Relaxed structures: P6/mmm LaCu2(10-10) on Pm-3m BaSnO3(110)

3 cells of LaCu2(10-10) on 2 of BaSnO3(110), with [1-210] along [001]; the film is strained by +1.0% and −3.7% in the plane and +2.4% along its normal. The learned potential PET-MAD placed the film on the substrate, for up to three pairs of terminations. DFT then relaxed up to 6 Å on each side of the interface, with the rest of the substrate held and the rest of the film rigid, and the same atoms of each slab alone.

The interface (14 Ba, 24 Cu, 12 La, 42 O and 14 Sn atoms), relaxed in r2SCAN+rVV10:
106
Lattice="4.1233 0 0 0 11.6624 0 0 0 50.4" pbc="T T F"
O 2.063 4.471 7.388
O 2.063 10.302 7.388
Ba 0.001 5.684 8.397
Ba 0.001 11.515 8.397
O 0.001 2.621 8.54
O 0.001 8.452 8.54
Sn 2.063 2.974 8.637
Sn 2.063 8.805 8.637
O 2.062 1.304 9.836
O 2.062 7.136 9.836
O 2.058 4.23 10.209
O 2.058 10.061 10.209
O 4.123 0.017 11.468
Ba 4.121 2.889 11.518
Sn 2.061 5.826 11.472
O 4.123 5.848 11.468
Ba 4.121 8.72 11.518
Sn 2.061 11.657 11.472
O 2.062 1.458 12.941
O 2.062 4.373 12.941
O 2.062 7.289 12.941
O 2.062 10.205 12.941
Ba 0 0 14.398
O 0 2.916 14.398
Sn 2.062 2.916 14.398
Ba 0 5.831 14.398
O 0 8.747 14.398
Sn 2.062 8.747 14.398
O 2.062 1.458 15.856
O 2.062 4.373 15.856
O 2.062 7.289 15.856
O 2.062 10.205 15.856
O 0 0 17.314
Sn 2.062 0 17.314
Ba 0 2.916 17.314
O 0 5.831 17.314
Sn 2.062 5.831 17.314
Ba 0 8.747 17.314
O 2.062 1.458 18.772
O 2.062 4.373 18.772
O 2.062 7.289 18.772
O 2.062 10.205 18.772
Ba 0 0 20.229
O 0 2.916 20.229
Sn 2.062 2.916 20.229
Ba 0 5.831 20.229
O 0 8.747 20.229
Sn 2.062 8.747 20.229
O 2.062 1.458 21.687
O 2.062 4.373 21.687
O 2.062 7.289 21.687
O 2.062 10.205 21.687
Ba 0.005 2.933 23.142
Sn 2.059 5.839 23.108
O 4.122 5.804 23.062
O 0.005 0.003 23.177
Ba 0.002 8.746 23.153
Sn 2.067 11.653 23.16
O 2.065 4.422 24.635
O 2.047 7.261 24.571
O 2.07 10.17 24.639
O 2.07 1.464 24.656
Ba 4.105 5.939 25.781
Ba 0.009 0.089 26.035
O 0.014 3.16 26.039
Sn 2.079 2.951 26.119
Sn 2.067 8.92 26.385
O 2.062 10.791 27.389
O 0.413 5.642 28.28
O 0.03 1.08 28.661
La 0.11 3.444 28.835
La 2.08 0.185 29.322
La 0.487 7.402 29.483
Cu 2.433 5.32 30.894
Cu 2.565 9.372 30.879
Cu 2.282 2.845 30.992
Cu 0.487 9.751 31.985
Cu 0.261 2.078 32.052
Cu 0.37 5.645 32.08
La 2.476 0.001 33.307
La 2.488 7.707 33.274
La 2.415 3.899 33.557
Cu 0.411 9.733 34.504
Cu 0.399 1.864 34.564
Cu 0.402 5.867 34.575
Cu 2.467 1.927 35.895
Cu 2.467 5.814 35.895
Cu 2.467 9.701 35.895
La 0.407 3.869 37.14
La 0.407 7.757 37.14
La 0.407 11.644 37.14
Cu 2.466 1.925 38.384
Cu 2.466 5.812 38.384
Cu 2.466 9.7 38.384
Cu 0.405 1.925 39.666
Cu 0.405 5.812 39.666
Cu 0.405 9.7 39.666
La 2.472 3.868 40.919
La 2.472 7.756 40.919
La 2.472 11.643 40.919
Cu 0.408 1.924 42.119
Cu 0.408 5.812 42.119
Cu 0.408 9.699 42.119
Cu 2.47 1.927 43.247
Cu 2.47 5.815 43.247
Cu 2.47 9.702 43.247

The strained slab of P6/mmm LaCu2(10-10) alone (24 Cu and 12 La atoms), relaxed in r2SCAN+rVV10:
36
Lattice="4.1233 0 0 0 11.6624 0 0 0 26.88" pbc="T T F"
La 0.488 0.078 6.659
La 0.488 3.965 6.659
La 0.488 7.853 6.659
Cu 2.55 2.022 7.618
Cu 2.55 5.909 7.618
Cu 2.55 9.797 7.618
Cu 0.488 2.024 8.99
Cu 0.488 5.911 8.99
Cu 0.488 9.799 8.99
La 2.549 0.081 10.263
La 2.549 3.969 10.263
La 2.549 7.856 10.263
Cu 0.487 2.026 11.485
Cu 0.487 5.913 11.485
Cu 0.487 9.801 11.485
Cu 2.549 2.028 12.798
Cu 2.549 5.915 12.798
Cu 2.549 9.803 12.798
La 0.489 0.083 14.043
La 0.489 3.971 14.043
La 0.489 7.858 14.043
Cu 2.549 2.026 15.287
Cu 2.549 5.914 15.287
Cu 2.549 9.801 15.287
Cu 0.487 2.026 16.569
Cu 0.487 5.913 16.569
Cu 0.487 9.801 16.569
La 2.554 0.082 17.822
La 2.554 3.97 17.822
La 2.554 7.857 17.822
Cu 0.49 2.026 19.022
Cu 0.49 5.913 19.022
Cu 0.49 9.801 19.022
Cu 2.552 2.029 20.151
Cu 2.552 5.916 20.151
Cu 2.552 9.804 20.151

The interface (14 Ba, 24 Cu, 12 La, 42 O and 14 Sn atoms), relaxed in r2SCAN+rVV10:
106
Lattice="4.1233 0 0 0 11.6624 0 0 0 48" pbc="T T F"
O 2.063 4.471 6.608
O 2.063 10.302 6.608
Ba 0.001 5.684 7.616
Ba 0.001 11.515 7.616
O 0.001 2.621 7.76
O 0.001 8.452 7.76
Sn 2.063 2.974 7.857
Sn 2.063 8.805 7.857
O 2.062 1.304 9.055
O 2.062 7.136 9.055
O 2.058 4.23 9.428
O 2.058 10.061 9.428
O 4.123 0.017 10.687
Ba 4.121 2.889 10.738
Sn 2.061 5.826 10.691
O 4.123 5.848 10.687
Ba 4.121 8.72 10.738
Sn 2.061 11.657 10.691
O 2.062 1.458 12.16
O 2.062 4.373 12.16
O 2.062 7.289 12.16
O 2.062 10.205 12.16
Ba 0 0 13.618
O 0 2.916 13.618
Sn 2.062 2.916 13.618
Ba 0 5.831 13.618
O 0 8.747 13.618
Sn 2.062 8.747 13.618
O 2.062 1.458 15.075
O 2.062 4.373 15.075
O 2.062 7.289 15.075
O 2.062 10.205 15.075
O 0 0 16.533
Sn 2.062 0 16.533
Ba 0 2.916 16.533
O 0 5.831 16.533
Sn 2.062 5.831 16.533
Ba 0 8.747 16.533
O 2.062 1.458 17.991
O 2.062 4.373 17.991
O 2.062 7.289 17.991
O 2.062 10.205 17.991
Ba 0 0 19.449
O 0 2.916 19.449
Sn 2.062 2.916 19.449
Ba 0 5.831 19.449
O 0 8.747 19.449
Sn 2.062 8.747 19.449
O 2.062 1.458 20.907
O 2.062 4.373 20.907
O 2.062 7.289 20.907
O 2.062 10.205 20.907
Ba 0 2.931 22.335
Sn 2.062 11.651 22.343
O 0 5.863 22.402
Sn 2.062 5.853 22.362
Ba 0 8.765 22.392
O 0 11.657 22.36
O 2.062 1.42 23.833
O 2.062 4.491 23.915
O 2.062 7.311 23.878
O 2.062 10.214 23.853
O 0 3.031 24.98
Ba 0.001 0.091 25.1
Ba 0 5.787 25.155
Sn 2.062 2.89 25.317
Sn 2.063 8.786 25.421
O 0.001 9.087 25.46
O 2.063 10.62 26.89
O 2.069 5.308 27.633
Cu 2.066 7.346 27.588
Cu 2.067 0.688 27.808
Cu 2.069 3.168 27.876
La 0.004 9.688 28.058
La 0.007 5.515 28.916
La 0.007 1.631 29.664
Cu 2.068 7.987 29.949
Cu 2.069 11.046 30.146
Cu 2.07 3.643 30.34
Cu 0.007 7.817 31.224
Cu 0.007 11.024 31.438
Cu 0.009 3.794 31.576
La 2.07 5.658 32.709
La 2.07 9.448 32.776
La 2.07 1.683 32.88
Cu 0.009 3.645 33.973
Cu 0.009 7.532 33.973
Cu 0.009 11.42 33.973
Cu 2.071 3.647 35.282
Cu 2.071 7.534 35.282
Cu 2.071 11.421 35.282
La 0.011 1.702 36.526
La 0.011 5.589 36.526
La 0.011 9.477 36.526
Cu 2.069 3.645 37.763
Cu 2.069 7.532 37.763
Cu 2.069 11.42 37.763
Cu 0.007 3.647 39.027
Cu 0.007 7.534 39.027
Cu 0.007 11.422 39.027
La 2.063 1.695 40.258
La 2.063 5.582 40.258
La 2.063 9.47 40.258
Cu 4.122 3.641 41.427
Cu 4.122 7.528 41.427
Cu 4.122 11.415 41.427

The strained slab of P6/mmm LaCu2(10-10) alone (24 Cu and 12 La atoms), relaxed in r2SCAN+rVV10:
36
Lattice="4.1233 0 0 0 11.6624 0 0 0 26.88" pbc="T T F"
Cu 2.075 7.569 6.562
Cu 2.075 0.362 6.674
Cu 2.075 3.114 6.674
La 0.014 5.617 7.698
La 0.014 9.522 7.698
La 0.014 1.738 8.193
Cu 2.076 3.827 9.028
Cu 2.076 7.57 8.963
Cu 2.076 11.312 9.028
Cu 0.014 3.831 10.347
Cu 0.015 7.572 10.256
Cu 0.014 11.31 10.347
La 2.076 1.741 11.629
La 2.077 5.657 11.59
La 2.077 9.488 11.591
Cu 0.016 3.687 12.816
Cu 0.016 7.574 12.816
Cu 0.016 11.462 12.816
Cu 2.078 3.688 14.125
Cu 2.078 7.576 14.125
Cu 2.078 11.463 14.125
La 0.018 1.744 15.37
La 0.018 5.631 15.37
La 0.018 9.519 15.37
Cu 2.076 3.687 16.606
Cu 2.076 7.574 16.606
Cu 2.076 11.462 16.606
Cu 0.014 3.689 17.87
Cu 0.014 7.576 17.87
Cu 0.014 11.464 17.87
La 2.07 1.737 19.101
La 2.07 5.624 19.101
La 2.07 9.512 19.101
Cu 0.006 3.683 20.27
Cu 0.006 7.57 20.27
Cu 0.006 11.457 20.27
